Relaxed surfaces of Ga2Ge3Zn3N8 (P-4)

Miller indices refer to the conventional cell with roughly a = 4.5 Å, c = 8.8 Å. A slab's termination, or an adsorbate's site, needn't be the most stable one. Unless it was free, the lattice is the bulk crystal's, which may come from another functional.

A (110) slab (8 Ga, 12 Ge, 32 N and 12 Zn atoms), relaxed in r2SCAN with the first 32 atoms held:
64
Lattice="6.4129 0 0 0 8.8111 0 0 0 25.3555" pbc="T T F"
N 3.309 5.499 10.176
N 0.103 1.104 10.252
N 3.103 1.104 10.28
Ge 1.603 2.212 10.266
Zn 4.81 2.213 10.266
Zn 1.603 6.598 10.266
Ge 4.81 6.599 10.266
N 6.311 5.499 10.356
N 1.514 3.312 11.767
N 4.796 7.707 11.766
Ga 0 0 11.869
Ga 3.206 0 11.869
Ge 0 4.406 11.869
Zn 3.206 4.406 11.869
N 4.899 3.312 11.972
N 1.617 7.707 11.973
N 0.102 5.499 13.383
N 3.31 1.104 13.459
N 6.31 1.104 13.486
Zn 1.603 2.213 13.473
Ge 4.81 2.212 13.473
Ge 1.603 6.599 13.473
Zn 4.81 6.598 13.473
N 3.104 5.499 13.562
N 4.72 3.312 14.974
N 1.59 7.707 14.973
Ga 0 0 15.076
Ga 3.206 0 15.076
Zn 0 4.406 15.076
Ge 3.206 4.406 15.076
N 1.693 3.312 15.178
N 4.823 7.707 15.179
N 0.061 5.558 6.873
N 3.27 1.075 7.037
N 6.315 1.168 7.082
N 3.103 5.476 7.142
Zn 1.604 2.013 7.206
Zn 4.813 6.4 7.197
Ge 4.766 1.981 7.297
Ge 1.548 6.372 7.279
N 4.733 3.36 8.52
N 1.591 7.737 8.524
Zn 0.013 4.417 8.571
Ge 3.197 4.401 8.647
Ga 3.208 8.79 8.634
Ga 6.4 8.81 8.618
N 1.688 3.327 8.764
N 4.818 7.711 8.762
N 3.299 5.501 16.606
N 0.089 1.128 16.664
N 3.116 1.12 16.712
Ge 1.608 2.207 16.7
Ge 4.793 6.598 16.705
Zn 4.801 2.209 16.756
N 6.326 5.538 16.795
Zn 1.618 6.598 16.774
Ge 6.332 4.168 18.048
Ga 0.037 8.598 18.076
Ga 3.138 8.597 18.109
N 1.505 3.322 18.178
Zn 3.227 4.197 18.166
N 4.788 7.73 18.177
N 4.871 3.313 18.488
N 1.587 7.725 18.483

A (102) slab (8 Ga, 12 Ge, 32 N and 12 Zn atoms), relaxed in r2SCAN with the first 32 atoms held:
64
Lattice="4.5346 0 0 0 12.6446 0 0 0 25.1886" pbc="T T F"
N 1.143 12.508 10.13
Ge 2.267 1.346 10.224
Ga 2.267 4.514 10.23
Zn 2.267 7.682 10.238
N 0.998 9.267 10.23
Zn 2.267 10.836 10.23
N 1.216 2.886 10.273
N 1.07 6.036 10.289
N 3.318 1.351 11.764
Ga 0 2.887 11.81
N 3.464 4.529 11.754
Ge 0 6.055 11.817
N 3.537 7.628 11.822
Ge 0 9.21 11.81
Zn 0 12.363 11.803
N 3.392 10.687 11.899
N 1.143 9.256 13.29
Ga 2.267 1.261 13.39
N 1.07 2.784 13.449
Zn 2.267 4.43 13.398
N 0.998 6.015 13.39
Zn 2.267 7.583 13.39
Ge 2.267 10.738 13.383
N 1.216 12.278 13.433
N 3.464 1.276 14.914
N 3.318 10.743 14.924
Ge 0 2.802 14.977
N 3.537 4.376 14.982
Ge 0 5.957 14.97
Zn 0 9.111 14.962
Ga 0 12.28 14.97
N 3.392 7.435 15.059
N 1.204 3.108 6.887
N 1.204 6.134 7.123
N 0.998 12.504 7.067
Zn 2.035 1.43 7.174
N 1.119 9.277 7.152
Zn 2.066 10.952 7.25
Ge 2.05 4.562 7.287
Ga 2.083 7.75 7.326
Zn 4.533 2.939 8.521
N 3.36 4.606 8.603
Ga 4.511 6.149 8.631
N 3.492 7.778 8.593
Ge 0.015 9.335 8.597
N 3.531 10.88 8.645
Ge 0.011 12.468 8.572
N 3.393 1.308 8.723
N 1.137 5.994 16.495
Zn 2.259 1.185 16.556
N 1.025 2.742 16.57
Zn 2.273 4.347 16.636
Ge 2.278 7.46 16.595
N 1.238 9.035 16.624
Ga 2.262 10.648 16.559
N 1.109 12.194 16.615
Ge 4.303 2.739 17.939
Ga 4.333 9.021 17.879
Zn 4.293 5.844 18.008
Ge 4.39 12.223 17.951
N 3.314 7.509 18.118
N 3.481 10.691 18.111
N 3.533 1.119 18.247
N 3.42 4.18 18.348

A (111) slab (8 Ga, 12 Ge, 32 N and 12 Zn atoms), relaxed in r2SCAN with the first 24 atoms held:
64
Lattice="6.4129 0 0 3.2065 9.3764 0 0 0 25.7173" pbc="T T F"
N 6.515 2.457 10.747
N 3.104 2.395 10.916
Ge 1.603 3.46 11.208
Zn 4.81 3.459 11.207
N 7.927 9.234 11.494
N 4.899 9.164 11.686
Ge 3.206 0.85 11.964
Zn 6.413 0.85 11.964
N 3.31 6.58 12.329
N 6.31 6.571 12.354
Ge 4.81 7.617 12.721
Zn 8.016 7.618 12.721
N 1.59 3.988 12.996
N 4.823 3.918 13.19
Ga 3.206 4.99 13.471
Ga 6.413 4.99 13.471
N 3.309 1.36 13.76
N 6.311 1.299 13.929
Zn 1.603 2.362 14.22
Ge 4.81 2.363 14.221
N 4.72 8.138 14.507
N 8.106 8.068 14.699
Ge 3.206 9.13 14.977
Zn 6.413 9.13 14.977
N 8.01 6.295 6.848
N 4.82 6.15 7.223
Zn 1.545 4.427 7.51
Ga 3.153 6.882 7.587
Ga 6.465 6.929 7.564
N 6.29 3.505 7.88
N 3.245 3.662 7.938
Ge 4.815 4.545 8.173
N 4.889 0.903 8.677
N 1.518 1.03 8.693
Zn 3.217 1.933 8.774
Ge 6.379 1.962 8.877
N 6.515 7.705 9.328
N 3.11 7.677 9.364
Zn 4.802 8.737 9.641
Ge 8.024 8.758 9.66
N 4.829 5.09 10.023
N 8.045 5.031 10.264
Ga 3.221 6.056 10.444
Ga 6.439 6.069 10.436
N 3.118 5.48 15.389
N 6.518 5.479 15.371
Zn 4.843 6.534 15.736
Ge 8.015 6.522 15.751
N 4.81 2.89 16.029
N 1.639 2.818 16.245
Ga 3.232 3.904 16.519
Ga 6.428 3.873 16.5
N 0.1 0.26 16.839
Zn 4.783 1.209 17.026
N 3.129 0.204 17.072
Ge 1.642 1.238 17.156
N 7.962 7.043 17.558
Zn 3.273 7.878 17.784
N 4.969 7.007 17.885
N 6.368 4.305 18.387
N 3.329 4.403 18.385
Ge 4.875 5.267 18.449
Ge 6.551 8.075 18.444
Zn 8.034 5.259 18.511

A (103) slab (10 Ga, 15 Ge, 40 N and 15 Zn atoms), relaxed in r2SCAN with the first 32 atoms held:
80
Lattice="4.5346 0 0 0 16.2081 0 0 0 27.2226" pbc="T T F"
Zn 0 5.49 11.275
Zn 2.267 13.605 11.293
N 3.318 7.098 11.556
N 0.998 15.162 11.594
Zn 2.267 0.492 11.9
Ga 0 8.596 11.9
N 1.143 2.152 12.128
N 3.464 10.217 12.165
Ge 2.267 3.587 12.509
Ge 0 11.701 12.524
N 3.537 13.244 12.836
N 1.216 5.088 12.857
Ga 2.267 6.693 13.133
Ge 0 14.797 13.133
N 3.392 0.021 13.508
N 1.07 8.175 13.488
Zn 0 1.684 13.74
Zn 2.267 9.799 13.758
N 3.318 3.292 14.021
N 0.998 11.356 14.059
Ga 0 4.79 14.365
Zn 2.267 12.894 14.365
N 3.464 6.411 14.63
N 1.143 14.554 14.593
Ge 0 7.895 14.989
Ge 2.267 15.989 14.974
N 1.216 1.282 15.322
N 3.537 9.438 15.301
Ga 2.267 2.887 15.598
Ge 0 10.991 15.598
N 1.07 4.369 15.953
N 3.392 12.423 15.973
Ga 4.369 16.066 6.996
N 3.469 1.566 7.151
Ge 4.307 2.963 7.808
N 3.581 4.622 7.79
Ge 4.346 6.098 8.465
Ga 1.877 13.894 8.494
N 3.402 7.604 8.551
N 1.07 15.724 8.552
Zn 2.247 1.104 8.746
Zn 4.342 9.312 8.952
N 1.021 2.718 9.133
N 3.419 10.948 9.065
Zn 2.244 4.255 9.4
Ga 0.029 12.385 9.398
N 1.202 5.93 9.632
N 3.428 14.025 9.669
Ge 2.269 7.439 10.027
Ge 4.498 15.5 10.062
N 1.226 8.912 10.349
N 3.517 0.85 10.354
Ga 2.321 10.567 10.579
Ge 4.531 2.366 10.701
N 3.393 3.825 11.011
N 1.101 11.993 11.049
Zn 2.272 5.988 16.239
Zn 0.02 14.026 16.29
N 1.002 7.555 16.511
N 3.35 15.667 16.486
Zn 2.241 9.086 16.847
Ga 4.525 0.975 16.902
N 3.473 2.626 17.134
N 1.095 10.744 17.087
Ge 0.029 4.116 17.529
Ge 2.326 12.137 17.527
N 3.559 5.693 17.811
N 1.317 13.614 17.815
Ga 2.044 15.3 17.885
Ge 0.015 7.263 18.101
N 1.108 0.568 18.395
Zn 4.184 10.536 18.438
Zn 2.031 2.213 18.531
N 3.421 8.716 18.492
N 1.133 3.826 18.944
Zn 2.086 5.435 19.124
N 1.182 7.105 19.498
Ge 2.193 8.546 19.966
N 0.235 11.445 20.39
N 0.231 12.064 21.294

A (110) slab (16 Ga, 24 Ge, 64 N and 24 Zn atoms), relaxed in r2SCAN:
128
Lattice="6.4129 0 0 0 17.6221 0 0 0 26.9452" pbc="T T F"
N 0.093 5.699 6.895
N 3.279 1.081 6.988
N 6.322 1.182 7.056
Zn 1.617 1.939 7.18
N 3.112 5.596 7.157
Zn 4.821 6.427 7.185
Ge 1.585 6.498 7.232
Ge 4.771 1.942 7.282
N 1.645 8.11 8.16
Ga 3.183 17.372 8.413
N 4.737 3.407 8.456
Zn 0.028 4.396 8.489
N 4.75 12.085 8.503
N 1.596 16.441 8.498
Ga 0.041 17.439 8.451
Ge 3.197 4.398 8.597
N 1.69 3.363 8.718
N 4.835 7.822 8.723
N 4.836 16.478 8.721
N 1.706 12.111 8.791
Zn 6.393 13.043 8.808
Ga 0.047 8.776 8.859
Ga 3.217 8.805 8.904
Ge 3.295 12.993 8.929
N 3.314 5.566 10.126
Zn 1.587 15.442 10.124
N 0.099 1.115 10.179
N 3.123 1.147 10.226
Ge 1.606 2.181 10.205
Zn 4.823 2.169 10.204
N 3.306 14.324 10.19
Ge 4.829 15.441 10.187
N 6.318 5.543 10.295
Ge 4.82 6.621 10.301
N 0.109 9.95 10.297
Ge 1.601 11.085 10.313
Zn 4.828 11.096 10.276
N 3.109 9.965 10.363
N 6.314 14.303 10.371
Zn 1.626 6.482 10.478
N 1.513 3.356 11.703
N 4.8 16.521 11.746
Ga 0.004 0.01 11.754
Ga 3.211 0.016 11.754
Ge 0 4.413 11.84
N 4.798 7.748 11.767
N 1.507 12.137 11.836
N 4.894 3.352 11.915
Zn 3.204 4.407 11.851
Zn 3.203 13.251 11.914
Ge 6.406 13.255 11.896
N 1.623 16.535 11.947
N 1.618 7.752 11.991
Ga 6.407 8.848 11.966
Ga 3.215 8.851 11.978
N 4.898 12.14 12.02
N 0.099 5.534 13.346
N 3.313 1.125 13.4
N 6.311 1.133 13.414
Zn 1.608 2.236 13.389
Ge 4.809 2.237 13.413
N 0.105 14.341 13.416
Ge 1.607 15.441 13.417
Zn 4.808 15.437 13.422
N 3.102 5.53 13.529
Ge 1.599 6.63 13.528
Zn 4.811 6.626 13.524
N 3.309 9.945 13.531
N 6.307 9.936 13.545
Ge 4.81 11.048 13.532
Zn 1.598 11.047 13.556
N 3.107 14.345 13.599
N 4.722 3.329 14.925
Ga 3.213 0.037 14.979
Ga 6.404 0.04 14.967
Zn 0.003 4.44 15.031
Ge 3.213 4.444 15.049
N 1.584 7.724 14.999
N 4.726 12.163 15.03
N 1.588 16.563 14.955
N 1.7 3.326 15.109
Zn 0.003 13.218 15.094
Ge 3.206 13.225 15.105
N 4.819 7.71 15.199
Ga 3.202 8.821 15.191
Ga 6.408 8.827 15.191
N 1.693 12.167 15.242
N 4.822 16.559 15.178
Zn 1.581 15.293 16.467
N 3.098 1.139 16.648
N 0.098 1.154 16.583
Ge 1.606 2.274 16.632
N 3.306 5.492 16.574
Ge 4.799 15.432 16.644
Zn 4.791 2.285 16.669
N 0.083 9.958 16.72
Ge 1.6 10.993 16.74
Zn 4.797 10.98 16.741
N 3.302 14.354 16.651
N 6.314 5.512 16.755
Zn 1.619 6.631 16.821
Ge 4.79 6.63 16.758
N 3.107 9.926 16.766
N 6.306 14.377 16.819
Ge 6.324 4.182 18.016
Ga 6.402 17.616 18.041
Zn 3.227 4.232 18.137
Ga 3.16 17.587 18.086
N 1.5 3.3 18.154
N 4.784 7.667 18.224
N 1.517 12.174 18.227
N 4.784 16.633 18.222
Ge 0.01 13.209 18.349
N 4.869 3.274 18.443
N 1.61 7.63 18.447
Ga 0.023 8.561 18.532
Ga 3.165 8.628 18.495
N 4.882 12.218 18.489
Zn 3.178 13.207 18.456
N 1.562 16.921 18.785
Ge 4.849 10.753 19.663
Ge 1.621 15.31 19.714
Zn 1.59 10.751 19.766
N 0.094 14.407 19.788
Zn 4.798 15.238 19.76
N 3.297 9.993 19.889
N 6.34 9.892 19.957
N 3.114 14.511 20.05
